Relaxed structures: KPtF6

Films of KPtF6 with (11-20) faces were cut to different thicknesses. Each has the bulk's composition, and bare surfaces. The in-plane lattice was held at the bulk's, and all atoms relaxed.

KPtF6 (R-3), relaxed in r2SCAN (VASP):
{"group": "R-3", "cell": {"a": 7.344, "c": 7.255}, "sites": [["F", "18f", 0.056, 0.8249, 0.6567], ["K", "3a", 0, 0, 0], ["Pt", "3b", 0, 0, 0.5]]}

KPtF6 (R-3), relaxed in PBEsol (Quantum ESPRESSO):
{"group": "R-3", "cell": {"a": 7.448, "c": 7.346}, "sites": [["F", "18f", 0.065, 0.8351, 0.6541], ["K", "3a", 0, 0, 0], ["Pt", "3b", 0, 0, 0.5]]}

The (11-20) surface of KPtF6 (R-3), 3.7 Å film, relaxed in r2SCAN (VASP):
8
Lattice="4.8816 0.0111 0 -1.3006 6.3 0 0 0 15.9239" pbc="T T F"
F 3.567 0.76 6.624
F -0.067 5.602 6.669
F 2.05 4.614 7.904
Pt 2.441 0.006 7.962
F 1.531 1.697 8.02
K -0.65 3.15 7.962
F 3.648 0.709 9.255
F 0.015 5.551 9.3

The (11-20) surface of KPtF6 (R-3), 3.7 Å film, relaxed in PBEsol (Quantum ESPRESSO):
8
Lattice="4.9467 0.0087 0 -1.3212 6.3806 0 0 0 15.9239" pbc="T T F"
F 3.576 0.82 6.647
F 0.037 5.58 6.652
Pt 2.473 0.004 7.962
F 1.444 1.615 7.973
K -0.661 3.19 7.962
F 2.182 4.775 7.951
F 3.589 0.81 9.272
F 0.05 5.569 9.276

The (11-20) surface of KPtF6 (R-3), 7.4 Å film, relaxed in r2SCAN (VASP):
16
Lattice="4.8816 0.0111 0 -1.3006 6.3 0 0 0 19.6472" pbc="T T F"
F 3.31 0.838 6.449
F -0.356 5.813 6.869
F 1.902 4.585 7.506
Pt 1.149 6.299 7.918
K 4.205 3.17 8.097
F 1.689 1.711 8.328
F 3.961 0.474 8.993
F 0.285 5.476 9.417
F 2.646 3.985 10.23
F 0.27 2.688 10.655
F 2.543 1.45 11.319
K -1.274 6.291 11.55
Pt 1.781 3.162 11.73
F 1.029 4.876 12.141
F 3.286 3.648 12.779
F 0.922 2.323 13.198

The (11-20) surface of KPtF6 (R-3), 7.4 Å film, relaxed in PBEsol (Quantum ESPRESSO):
16
Lattice="4.9467 0.0087 0 -1.3212 6.3806 0 0 0 19.6472" pbc="T T F"
F 3.621 0.74 6.504
F -0.043 5.699 6.538
Pt 2.481 0.009 7.823
F 2.06 4.71 7.779
F 1.581 1.69 7.87
K 4.283 3.204 8.115
F 3.685 0.685 9.144
F 0.019 5.673 9.18
F 0.601 2.514 10.503
F 2.946 3.906 10.468
K -1.318 6.376 11.532
F 2.706 1.509 11.777
Pt 1.805 3.19 11.824
F 0.905 4.87 11.869
F 0.665 2.459 13.143
F 3.008 3.88 13.109

The (11-20) surface of KPtF6 (R-3), 11.2 Å film, relaxed in r2SCAN (VASP):
24
Lattice="4.8816 0.0111 0 -1.3006 6.3 0 0 0 23.3705" pbc="T T F"
F 3.306 0.848 6.477
F -0.367 5.844 6.899
F 1.882 4.594 7.517
Pt 2.446 0.011 7.947
K 4.212 3.179 8.089
F 1.699 1.729 8.36
F 3.963 0.468 9.015
F 0.276 5.493 9.441
F 2.65 3.987 10.193
F 0.263 2.703 10.63
F 2.525 1.448 11.244
K 0 0 11.685
Pt 1.791 3.156 11.685
F 1.056 4.863 12.127
F 3.318 3.608 12.741
F 0.931 2.324 13.178
F 3.305 0.818 13.929
F -0.382 5.843 14.355
F 1.882 4.582 15.011
K -0.631 3.133 15.281
Pt 1.135 6.3 15.424
F 1.699 1.717 15.853
F 3.948 0.467 16.471
F 0.275 5.464 16.893

The (11-20) surface of KPtF6 (R-3), 11.2 Å film, relaxed in PBEsol (Quantum ESPRESSO):
24
Lattice="4.9467 0.0087 0 -1.3212 6.3806 0 0 0 23.3705" pbc="T T F"
F 3.628 0.748 6.433
F -0.052 5.745 6.49
F 2.057 4.698 7.665
Pt 2.506 0.01 7.765
F 1.634 1.704 7.857
K -0.645 3.194 8.022
F 3.747 0.64 9.069
F 0.062 5.67 9.128
F 2.929 3.893 10.307
F 0.537 2.565 10.417
F 2.648 1.486 11.591
K 0 0 11.685
Pt 1.813 3.195 11.685
F 0.978 4.903 11.78
F 3.089 3.824 12.954
F 0.697 2.497 13.064
F 3.563 0.719 14.242
F -0.121 5.749 14.302
K 4.27 3.196 15.348
F 1.991 4.686 15.514
Pt 1.119 6.38 15.605
F 1.569 1.692 15.705
F 3.677 0.645 16.881
F -0.003 5.641 16.937
